Relaxed structures: P63/mmc NbSe2(0001) on P63mc AlN(10-10)

3 cells of NbSe2(0001) on 2 of AlN(10-10), with [01-10] along [1-21-3]; the film is strained by +3.3% and −4.4% in the plane and +0.5% along its normal. The learned potential PET-MAD placed the film on the substrate, for up to three pairs of terminations. DFT then relaxed up to 6 Å on each side of the interface, with the rest of the substrate held and the rest of the film rigid, and the same atoms of each slab alone.

The interface (28 Al, 28 N, 6 Nb and 12 Se atoms), relaxed in r2SCAN+rVV10:
74
Lattice="3.1016 4.9718 0 -3.1016 4.9718 0 0 0 43.2" pbc="T T F"
N -0.002 3.088 7.145
N -0.002 8.06 7.145
Al -0.003 4.838 7.341
Al -0.003 9.81 7.341
Al -1.552 2.504 7.911
Al 1.55 2.504 7.911
N -1.553 5.576 7.974
N 1.548 5.576 7.974
N -1.552 3.065 9.784
N 1.55 3.065 9.784
Al -1.552 4.949 9.821
Al 1.55 4.949 9.821
N -0.002 0.586 10.671
Al -0.001 2.49 10.667
N -0.002 5.558 10.671
Al -0.001 7.461 10.667
N 0 3.066 12.465
Al 0 4.963 12.465
N 0 8.038 12.465
Al 0 9.935 12.465
N -1.551 5.552 13.361
N 1.551 5.552 13.361
Al -1.551 7.449 13.361
Al 1.551 7.449 13.361
N -1.551 3.066 15.151
N 1.551 3.066 15.151
Al -1.551 4.963 15.151
Al 1.551 4.963 15.151
N 0 0.58 16.047
Al 0 2.478 16.047
N 0 5.552 16.047
Al 0 7.449 16.047
N 0 3.066 17.837
Al 0 4.963 17.837
N 0 8.038 17.837
Al 0 9.935 17.837
N -1.551 5.552 18.733
N 1.551 5.552 18.733
Al -1.551 7.449 18.733
Al 1.551 7.449 18.733
N -1.55 3.057 20.526
N 1.552 3.079 20.533
Al -1.551 4.958 20.514
Al 1.551 4.977 20.543
N 0.027 0.583 21.408
Al 0.004 2.472 21.412
N -0.027 5.555 21.406
Al -0.001 7.444 21.412
N -0.033 3.085 23.227
Al -3.089 4.975 23.23
Al -0.017 4.974 23.228
N 0.039 8.057 23.228
N 1.547 5.498 23.914
Al 1.555 2.576 24.045
Al 1.554 7.279 23.967
N -1.552 5.675 24.101
Se 1.593 3.638 26.36
Se -1.495 5.35 26.401
Se 1.594 7.074 26.439
Nb 2.698 5.343 27.998
Nb -0.421 3.73 28.059
Nb -0.448 6.991 28.054
Se 1.622 3.708 29.701
Se -1.521 5.356 29.75
Se 1.625 7.003 29.692
Se 0.442 2.02 32.769
Se 0.442 5.334 32.769
Se 0.442 8.649 32.769
Nb -0.625 3.677 34.422
Nb 2.477 5.334 34.422
Nb -0.625 6.991 34.422
Se 0.44 2.02 36.098
Se 0.44 5.335 36.098
Se 0.44 8.649 36.098

The strained slab of P63/mmc NbSe2(0001) alone (6 Nb and 12 Se atoms), relaxed in r2SCAN+rVV10:
18
Lattice="3.1016 4.9718 0 -3.1016 4.9718 0 0 0 23.04" pbc="T T F"
Se 1.641 3.569 6.683
Se -1.46 5.226 6.683
Se 1.641 6.883 6.683
Nb -0.384 3.569 8.357
Nb 2.718 5.226 8.357
Nb -0.384 6.883 8.357
Se 1.645 3.569 10.014
Se -1.457 5.226 10.014
Se 1.645 6.884 10.014
Se 0.537 1.917 12.991
Se 0.537 5.231 12.991
Se 0.537 8.546 12.991
Nb -0.529 3.574 14.644
Nb 2.572 5.231 14.644
Nb -0.529 6.888 14.644
Se 0.536 1.917 16.32
Se 0.536 5.232 16.32
Se 0.536 8.546 16.32
